Relaxed surfaces of UZnO4 (Cmmm)

Miller indices refer to the conventional cell with roughly a = 6.6 Å, b = 6.6 Å, c = 3.5 Å. A slab's termination, or an adsorbate's site, needn't be the most stable one. Unless it was free, the lattice is the bulk crystal's, which may come from another functional.

A (100) slab (40 O, 10 U and 10 Zn atoms), relaxed in r2SCAN:
60
Lattice="3.5277 0 0 0 13.1574 0 0 0 30.9122" pbc="T T F"
O 1.306 0.105 7.656
O 2.221 6.684 7.656
O 0.435 4.663 8.675
O 3.092 11.242 8.675
U 3.174 0.013 8.813
O 3.156 2.063 8.794
U 0.353 6.591 8.813
O 0.372 8.641 8.794
Zn 1.447 3.044 9.016
Zn 2.08 9.622 9.016
O 1.548 0.027 10.163
O 1.979 6.606 10.163
O 1.683 3.277 10.961
O 1.844 9.856 10.961
Zn 1.686 0.009 12.151
O 3.445 1.353 12.196
U 3.471 3.288 12.233
O 3.518 5.218 12.188
Zn 1.841 6.588 12.151
O 0.082 7.932 12.196
U 0.056 9.866 12.233
O 0.009 11.796 12.188
O 1.73 3.29 13.496
O 1.798 9.868 13.496
O 1.779 6.575 14.145
O 1.748 13.154 14.145
O 0 1.93 15.431
Zn 1.764 3.283 15.431
O 0 4.641 15.431
U 0 6.574 15.431
O 0 8.509 15.431
Zn 1.764 9.862 15.431
O 0 11.22 15.431
U 0 13.153 15.431
O 1.748 6.575 16.718
O 1.779 13.154 16.718
O 1.798 3.29 17.367
O 1.73 9.868 17.367
U 0.056 3.288 18.63
U 3.471 9.866 18.63
Zn 1.841 0.009 18.712
O 0.082 1.353 18.667
O 0.009 5.218 18.674
Zn 1.686 6.588 18.712
O 3.445 7.932 18.667
O 3.518 11.796 18.674
O 1.844 3.277 19.902
O 1.683 9.856 19.902
O 1.979 0.027 20.699
O 1.548 6.606 20.699
Zn 2.08 3.044 21.847
Zn 1.447 9.622 21.847
U 0.353 0.013 22.05
U 3.174 6.591 22.05
O 0.372 2.063 22.069
O 3.156 8.641 22.069
O 3.092 4.663 22.187
O 0.435 11.242 22.187
O 2.221 0.105 23.207
O 1.306 6.684 23.207

A (111) slab (20 O, 5 U and 5 Zn atoms), relaxed in r2SCAN:
30
Lattice="4.6132 0 0 0.0775 5.807 0 0 0 28.3245" pbc="T T F"
O 1.077 2.138 7.837
O 1.519 4.906 7.838
U 0.164 3.738 8.51
Zn 2.177 0.808 8.745
O 3.843 5.542 9.335
O 3.414 2.675 9.364
O 0.992 4.082 10.526
O 1.43 1.129 10.608
Zn 2.382 2.958 11.342
U 4.608 0.021 11.353
O 3.734 1.805 12.194
O 3.305 4.732 12.17
O 0.876 0.331 13.314
O 1.39 3.208 13.361
U 4.613 2.143 14.162
Zn 2.345 5.047 14.162
O 3.223 1.078 14.963
O 3.738 3.955 15.01
O 0.879 2.481 16.131
O 1.385 5.362 16.155
Zn 2.231 1.328 16.983
U 4.619 4.266 16.971
O 3.183 3.157 17.716
O 3.621 0.204 17.799
O 1.199 1.611 18.961
O 0.848 4.552 18.989
Zn 2.436 3.478 19.58
U 4.449 0.549 19.814
O 3.536 2.149 20.487
O 3.171 5.187 20.487

A (131) slab (24 O, 6 U and 6 Zn atoms), relaxed in r2SCAN with the first 14 atoms held:
36
Lattice="5.8075 0 0 -1.4601 7.2223 0 0 0 27.5228" pbc="T T F"
O 2.503 4.235 11.618
O 3.926 2.234 12.325
O 1.048 1.935 12.654
Zn 5.016 0.702 12.867
U 4.286 4.313 12.867
O 1.716 6.69 13.079
O -1.161 6.391 13.408
O 0.261 4.391 14.115
O 3.191 4.091 14.444
Zn 1.351 2.858 14.656
U 0.621 6.469 14.656
O 5.319 1.624 14.869
O 2.442 1.325 15.198
O 2.404 6.547 15.904
O 0.731 0.344 7.644
O 4.394 5.214 8.857
U 4.281 7.182 9.193
O 3.314 2.343 9.576
Zn 4.891 3.565 9.576
O 0.374 2.142 9.785
O 1.822 0.026 10.444
O 3.282 6.954 10.845
U 2.131 2.106 11.047
Zn 1.426 5.843 11.258
O -0.321 4.517 11.355
O -0.579 6.265 16.168
Zn 3.481 4.939 16.265
U 4.236 1.454 16.476
O 1.625 3.828 16.678
O 4.545 3.533 17.079
O 0.185 1.417 17.738
O 3.053 1.216 17.947
Zn 0.016 7.217 17.947
U 0.626 3.6 18.33
O 0.513 5.568 18.665
O -0.171 3.215 19.879

A (010) slab (20 O, 5 U and 5 Zn atoms), relaxed in r2SCAN:
30
Lattice="3.5277 0 0 0 6.4691 0 0 0 32.4422" pbc="T T F"
O 0 0 7.764
U 0 0 9.538
O 1.764 1.382 9.558
O 1.764 5.087 9.558
Zn 1.764 3.235 9.947
O 0 3.235 11.01
O 0 0 11.513
Zn 1.764 0 12.789
O 1.764 1.968 12.935
O 1.764 4.501 12.935
U 0 3.235 12.971
O 0 0 14.293
O 0 3.235 14.887
U 0 0 16.221
O 1.764 1.287 16.221
Zn 1.764 3.235 16.221
O 1.764 5.182 16.221
O 0 3.235 17.555
O 0 0 18.15
O 1.764 1.968 19.507
U 0 3.235 19.471
O 1.764 4.501 19.507
Zn 1.764 0 19.653
O 0 0 20.929
O 0 3.235 21.432
Zn 1.764 3.235 22.495
U 0 0 22.904
O 1.764 1.382 22.884
O 1.764 5.087 22.884
O 0 0 24.679

A (311) slab (24 O, 6 U and 6 Zn atoms), relaxed in r2SCAN:
36
Lattice="5.8075 0 0 1.5832 7.295 0 0 0 25.3203" pbc="T T F"
O 0.936 1.94 7.832
O 4.146 1.145 8.047
U 0.053 0.178 8.21
O 3.217 6.435 8.446
Zn 6.441 3.744 8.537
O 6.316 5.732 8.485
O 4.611 3.749 9.346
Zn 4.62 5.862 9.768
U 3.616 2.176 9.966
O 1.911 3.501 9.981
O 5.435 0.996 10.196
O 2.621 0.654 10.554
O 2.715 5.883 11.44
O 5.67 5.532 11.482
Zn 0.628 0.7 11.812
O 3.423 3.037 11.917
U 1.668 4.368 11.973
O 6.323 2.875 12.364
O 4.609 0.685 12.956
U 5.04 6.487 13.347
O 1.702 0.523 13.403
Zn 4.497 2.86 13.508
O 6.846 5.323 13.839
O 3.993 4.972 13.88
O 2.503 2.906 14.766
O 5.497 2.564 15.125
O 3.214 0.059 15.339
U 1.509 1.384 15.355
Zn 2.088 4.993 15.552
O 2.097 7.106 15.974
O 6.2 5.123 16.835
Zn 6.074 7.111 16.783
O 3.491 4.42 16.874
U 5.072 3.382 17.11
O 0.979 2.415 17.273
O 4.189 1.62 17.489
